Relaxed structures from a DFT study of C on N's site in BN (F-43m)

They can include metastable forms, forms that only their symmetry keeps from distorting, and reference structures, such as a clean host or a free molecule. Many lattices were held, and may come from another functional. Learned potentials proposed many of the starting structures, and made any amorphous part.

A supercell with the defect (108 B, 1 C and 107 N atoms, net moment 1 μB), relaxed in HSE06:
216
Lattice="0 10.8294 0 -10.8294 0 0 0 0 10.8294" pbc="T T T"
B -7.219 -0.001 0
B -3.61 0 0
B -0.001 0 0
B -9.024 1.803 0.002
B -5.414 1.803 0.001
B -1.805 1.805 0
B -7.22 3.602 0.006
B -3.609 3.609 0
B 0 3.61 0.001
B -5.412 5.412 0.002
B -1.807 5.415 0.002
B -3.61 7.22 0.001
B -0.008 7.219 0.006
B -9.028 9.027 0.002
B -5.415 9.024 -0.001
B -1.807 9.025 0.001
N -9.928 0.903 0.903
N -6.316 0.902 0.903
N -2.707 0.903 0.903
N -8.122 2.702 0.907
N -4.511 2.706 0.903
N -0.903 2.707 0.903
N -9.928 4.511 0.904
N -6.316 4.51 0.904
N -2.707 4.511 0.903
N -8.123 6.316 0.901
N -4.51 6.317 0.905
N -0.908 6.317 0.907
N -9.929 8.123 0.904
N -6.316 8.123 0.903
N -2.708 8.123 0.903
N -8.122 9.929 0.905
N -4.512 9.927 0.903
N -0.903 9.928 0.903
B -9.026 0.001 1.806
B -5.415 0 1.804
B -1.806 0 1.805
B -7.22 1.803 1.806
B -3.61 1.804 1.805
B -0.001 1.804 1.805
B -9.025 3.609 1.805
B -5.414 3.609 1.805
B -1.805 3.609 1.805
B -7.219 5.415 1.803
B -3.609 5.414 1.806
B -0.001 5.414 1.805
B -9.024 7.22 1.803
B -5.414 7.22 1.804
B -1.807 7.219 1.806
B -7.219 9.025 1.804
B -3.61 9.025 1.804
B -0.001 9.025 1.805
N -8.122 0.903 2.708
N -4.512 0.903 2.707
N -0.903 0.903 2.708
N -9.928 2.707 2.708
N -6.317 2.707 2.708
N -2.707 2.707 2.708
N -8.122 4.512 2.707
N -4.511 4.511 2.707
N -0.902 4.512 2.708
N -9.927 6.317 2.707
N -6.316 6.317 2.706
N -2.706 6.317 2.708
N -8.122 8.123 2.706
N -4.511 8.123 2.706
N -0.903 8.122 2.708
N -9.928 9.928 2.707
N -6.317 9.928 2.706
N -2.707 9.927 2.707
B -7.22 0.002 3.608
B -3.61 0 3.609
B -0.001 0 3.609
B -9.026 1.804 3.609
B -5.414 1.805 3.609
B -1.806 1.804 3.609
B -7.218 3.611 3.608
B -3.61 3.609 3.609
B -0.002 3.608 3.607
B -9.022 5.417 3.608
B -5.413 5.415 3.608
B -1.806 5.413 3.609
B -7.217 7.222 3.607
B -3.608 7.219 3.608
B 0.001 7.221 3.609
B -9.024 9.026 3.608
B -5.414 9.025 3.608
B -1.805 9.025 3.609
N -9.928 0.904 4.512
N -6.317 0.903 4.511
N -2.707 0.903 4.512
N -8.122 2.708 4.512
N -4.511 2.707 4.512
N -0.902 2.708 4.512
N -9.926 4.513 4.513
N -6.317 4.512 4.511
N -2.706 4.511 4.512
N -8.121 6.318 4.511
N -4.507 6.317 4.507
N -0.902 6.318 4.512
N -9.928 8.123 4.511
N -6.315 8.124 4.507
N -2.706 8.123 4.511
N -8.122 9.932 4.507
N -4.511 9.928 4.511
N -0.903 9.928 4.512
B -9.025 0 5.414
B -5.414 0.001 5.413
B -1.805 0 5.414
B -7.218 1.803 5.415
B -3.61 1.804 5.414
B -0.002 1.802 5.413
B -9.029 3.602 5.407
B -5.414 3.61 5.414
B -1.807 3.608 5.413
B -7.212 5.422 5.411
B -3.609 5.414 5.413
B -0.008 5.41 5.407
B -9.017 7.227 5.411
B -5.408 7.219 5.407
B -1.806 7.221 5.415
B -7.22 9.031 5.407
B -3.609 9.025 5.413
B 0 9.026 5.414
N -8.122 0.903 6.317
N -4.511 0.903 6.316
N -0.903 0.904 6.316
N -9.927 2.708 6.318
N -6.316 2.706 6.316
N -2.706 2.707 6.316
N -8.118 4.515 6.321
N -4.51 4.511 6.315
N -0.902 4.512 6.318
N -9.924 6.321 6.321
N -6.301 6.32 6.299
N -2.707 6.317 6.317
N -8.119 8.138 6.299
N -4.509 8.124 6.314
N -0.904 8.123 6.316
N -9.928 9.929 6.315
N -6.315 9.93 6.314
N -2.707 9.928 6.316
B -3.609 0.001 7.218
B -0.001 0 7.219
B -9.023 1.802 7.221
B -5.413 1.803 7.22
B -1.806 1.804 7.218
B -7.212 3.605 7.226
B -3.609 3.609 7.219
B -0.009 3.601 7.215
B -9.078 5.362 7.169
B -5.415 5.414 7.218
B -1.807 5.417 7.221
B -7.213 7.226 7.188
B -3.611 7.22 7.219
B -0.005 7.227 7.226
B -9.025 9.023 7.218
B -5.411 9.028 7.216
B -1.807 9.026 7.22
B -7.219 10.828 7.219
N -9.927 0.903 8.122
N -6.316 0.901 8.122
N -2.706 0.903 8.122
N -8.121 2.705 8.123
N -4.507 2.702 8.122
N -0.903 2.707 8.123
N -9.926 4.514 8.127
N -6.301 4.493 8.123
N -2.707 4.512 8.122
N -4.513 6.317 8.121
N -0.905 6.318 8.123
N -9.946 8.138 8.124
N -6.305 8.134 8.122
N -2.708 8.123 8.122
N -8.122 9.926 8.121
N -4.509 9.93 8.122
N -0.908 9.932 8.122
C -8.071 6.368 8.172
B -5.414 0 9.025
B -1.807 0.002 9.024
B -7.217 1.802 9.027
B -3.608 1.803 9.024
B 0.001 1.803 9.026
B -9.018 3.605 9.032
B -5.408 3.602 9.023
B -1.807 3.61 9.026
B -7.214 5.381 9.028
B -3.612 5.415 9.025
B -0.005 5.421 9.032
B -9.059 7.225 9.028
B -5.417 7.219 9.023
B -1.808 7.222 9.027
B -7.22 9.022 9.023
B -3.61 9.025 9.025
B -0.008 9.031 9.023
B -9.024 10.828 9.025
N -8.122 0.901 9.928
N -4.511 0.902 9.927
N -0.903 0.903 9.927
N -9.928 2.706 9.927
N -6.315 2.703 9.929
N -2.706 2.707 9.927
N -8.12 4.493 9.941
N -4.51 4.51 9.928
N -0.904 4.511 9.927
N -9.946 6.319 9.942
N -6.307 6.318 9.936
N -2.708 6.317 9.928
N -8.121 8.132 9.936
N -4.511 8.123 9.928
N -0.907 8.124 9.929
N -9.93 9.929 9.928
N -6.316 9.928 9.927
N -2.708 9.928 9.927
B -9.025 5.414 10.828
B -7.221 7.218 10.826
